Relaxed structures: Y2C3N6

The amount of As in Y2C3N6 was varied, by putting it in place of one N atom (site 2 of 3) in cells of 22 and 11 atoms. In each cell the atoms and the lattice relaxed.

Y2C3N6 (C2/m), relaxed in r2SCAN0 (our DFT code):
{"group": "C2/m", "cell": {"a": 14.25, "b": 3.772, "c": 5.194, "beta": 95.81}, "sites": [["C", "2a", 0, 0, 0], ["C", "4i", 0.1717, 0.5, 0.0948], ["N", "4i", 0.0119, 0, 0.2348], ["N", "4i", 0.1567, 0.5, 0.8637], ["N", "4i", 0.19, 0.5, 0.3318], ["Y", "4i", 0.1343, 0, 0.5705]]}

As substituting for N (site 2 of 3) in Y2C3N6 (C2/m), 8.33% As, relaxed in HSE06 (our DFT code):
22
Lattice="-0.6509 3.669 5.1683 0.6583 3.7123 -5.1984 -9.1871 -1.8622 -0.0041" pbc="T T T"
N -8.505 1.972 -3.992
Y -1.384 3.715 -2.868
Y -6.774 1.843 -2.294
As -3.578 1.895 -1.964
N -2.211 5.526 -1.608
N -8.972 1.67 -1.236
N -6.602 3.736 -0.852
N -6.426 -0.052 -0.814
C -2.295 5.53 -0.39
C -3.047 1.82 -0.246
C -9.132 -1.698 -0.008
C -9.124 1.673 -0.024
C -6.544 -0.011 0.399
C -6.697 3.68 0.36
N -2.388 5.531 0.823
N -2.641 1.787 0.871
N -9.274 1.678 1.183
N -6.664 0.029 1.615
N -6.783 3.624 1.575
Y -2.139 3.644 2.3
Y -7.61 1.829 2.861
N -0.564 3.874 3.941

As substituting for N (site 2 of 3) in Y2C3N6 (C2/m), 8.33% As, relaxed in PBEsol (our DFT code):
22
Lattice="-0.6209 3.612 5.168 0.6379 3.6782 -5.2138 -9.005 -1.8514 -0.0216" pbc="T T T"
N -8.315 1.913 -4.021
Y -1.379 3.677 -2.901
Y -6.642 1.812 -2.308
As -3.547 1.89 -1.97
N -2.247 5.466 -1.659
N -8.816 1.66 -1.278
N -6.449 3.689 -0.864
N -6.299 -0.053 -0.823
C -2.303 5.461 -0.428
C -2.962 1.8 -0.276
C -8.937 1.664 -0.053
C -8.948 -1.715 -0.031
C -6.397 -0.026 0.402
C -6.516 3.623 0.359
N -2.374 5.454 0.797
N -2.536 1.758 0.85
N -9.058 1.669 1.167
N -6.49 0 1.631
N -6.568 3.557 1.586
Y -2.11 3.592 2.278
Y -7.43 1.788 2.855
N -0.56 3.8 3.925

As substituting for N (site 2 of 3) in Y2C3N6 (C2/m), 8.33% As, relaxed in r2SCAN (our DFT code):
22
Lattice="-0.6275 3.6437 5.1822 0.6431 3.715 -5.2314 -9.07 -1.8669 -0.0185" pbc="T T T"
N -8.387 1.949 -4.04
Y -1.388 3.712 -2.899
Y -6.675 1.833 -2.325
As -3.556 1.907 -1.957
N -2.237 5.521 -1.64
N -8.869 1.667 -1.268
N -6.5 3.727 -0.876
N -6.326 -0.055 -0.831
C -2.307 5.514 -0.416
C -3.015 1.814 -0.252
C -9.003 1.667 -0.051
C -9.015 -1.713 -0.027
C -6.573 3.658 0.34
C -6.432 -0.024 0.388
N -2.39 5.504 0.802
N -2.604 1.77 0.869
N -9.136 1.669 1.163
N -6.534 0.007 1.61
N -6.633 3.59 1.561
Y -2.128 3.626 2.293
Y -7.479 1.806 2.853
N -0.558 3.85 3.947

As substituting for N (site 2 of 3) in Y2C3N6 (C2/m), 8.33% As, relaxed in r2SCAN0 (our DFT code):
22
Lattice="-0.6165 3.6454 5.1583 0.6308 3.7124 -5.2044 -9.0687 -1.8652 -0.0397" pbc="T T T"
N -8.394 1.963 -4.041
Y -1.386 3.708 -2.883
Y -6.677 1.834 -2.331
As -3.554 1.904 -1.957
N -2.213 5.518 -1.629
N -8.87 1.657 -1.279
N -6.525 3.727 -0.888
N -6.337 -0.056 -0.842
C -2.282 5.513 -0.415
C -3.023 1.812 -0.249
C -9.002 1.654 -0.07
C -9.014 -1.697 -0.046
C -6.592 3.66 0.32
C -6.435 -0.022 0.368
N -2.361 5.505 0.794
N -2.614 1.77 0.859
N -9.133 1.655 1.136
N -6.649 3.594 1.532
N -6.534 0.012 1.581
Y -2.116 3.628 2.284
Y -7.477 1.808 2.821
N -0.552 3.862 3.933

As substituting for N (site 2 of 3) in Y2C3N6 (C2/m), 8.33% As, relaxed in LDA (CP2K):
22
Lattice="-0.5604 3.5327 5.1336 0.5938 3.6366 -5.2042 -8.7259 -1.8419 -0.0722" pbc="T T T"
N -8.06 1.847 -4.074
Y -1.383 3.631 -2.914
Y -6.441 1.764 -2.355
As -3.47 1.884 -1.95
N -2.263 5.399 -1.693
N 0.146 3.469 -1.271
N -6.09 -0.063 -0.867
N -6.229 3.617 -0.917
C -2.302 5.377 -0.467
C -2.879 1.778 -0.281
C -8.667 -1.73 -0.089
C -8.654 1.632 -0.118
C -6.246 3.541 0.303
C -6.151 -0.058 0.355
N -2.438 1.727 0.839
N -2.343 5.352 0.756
N -8.727 1.637 1.101
N -6.256 3.464 1.527
N -6.213 -0.052 1.583
Y -2.048 3.531 2.251
Y -7.128 1.723 2.783
N -0.518 3.707 3.888

As substituting for N (site 2 of 3) in Y2C3N6 (C2/m), 16.7% As, relaxed in HSE06 (our DFT code):
11
Lattice="0 3.7876 0 -0.6694 0 5.2159 8.9855 -1.8938 -0.0294" pbc="T T T"
C 2.542 1.894 0.438
N 6.71 0 0.837
N 0.071 0 1.191
N 2.461 1.894 1.658
Y 6.986 1.894 2.27
Y 1.745 0 2.951
As 4.93 0 3.282
N 8.475 -1.894 3.94
N 1.957 1.894 4.437
C 5.589 0 4.948
C -0.555 0 5.197

As substituting for N (site 2 of 3) in Y2C3N6 (C2/m), 16.7% As, relaxed in PBEsol (our DFT code):
11
Lattice="0 3.7317 0 -0.6454 0 5.2143 8.8569 -1.8659 -0.0041" pbc="T T T"
C 2.525 1.866 0.463
N 6.615 0 0.854
N 0.099 0 1.194
N 2.469 1.866 1.695
Y 6.879 1.866 2.27
Y 1.718 0 2.965
As 4.828 0 3.295
N 8.346 1.866 3.946
N 1.942 1.866 4.451
C 5.518 0 4.944
C -0.527 0 5.187

As substituting for N (site 2 of 3) in Y2C3N6 (C2/m), 16.7% As, relaxed in r2SCAN (our DFT code):
11
Lattice="0 3.7755 0 -0.6395 0 5.2319 8.9286 -1.8877 0.0148" pbc="T T T"
C 2.539 1.888 0.448
N 6.671 0 0.877
N 0.096 0 1.19
N 2.488 1.888 1.675
Y 6.942 1.888 2.307
Y 1.751 0 2.965
As 4.895 0 3.347
N 8.423 1.888 3.991
N 1.955 1.888 4.459
C 5.569 0 5
C -0.524 0 5.207

As substituting for N (site 2 of 3) in Y2C3N6 (C2/m), 16.7% As, relaxed in r2SCAN0 (our DFT code):
11
Lattice="0 3.7774 0 -0.6325 0 5.21 8.9051 -1.8887 0.024" pbc="T T T"
C 2.526 1.889 0.449
N 6.659 0 0.87
N 0.093 0 1.184
N 2.476 1.889 1.666
Y 6.928 1.889 2.312
Y 1.754 0 2.956
As 4.895 0 3.333
N 8.406 1.889 3.989
N 1.947 1.889 4.446
C 5.564 0 4.987
C -0.519 0 5.188

As substituting for N (site 2 of 3) in Y2C3N6 (C2/m), 16.7% As, relaxed in LDA (CP2K):
11
Lattice="0 3.6633 0 -0.5976 0 5.1847 8.6931 -1.8316 0.057" pbc="T T T"
C 2.499 1.832 0.473
N 6.492 0 0.902
N 0.125 0 1.185
N 2.477 1.832 1.702
Y 6.758 1.832 2.309
Y 1.703 0 2.953
As 4.743 0 3.337
N 8.202 1.832 3.977
N 1.925 1.832 4.435
C 5.434 0 4.966
C -0.479 0 5.153
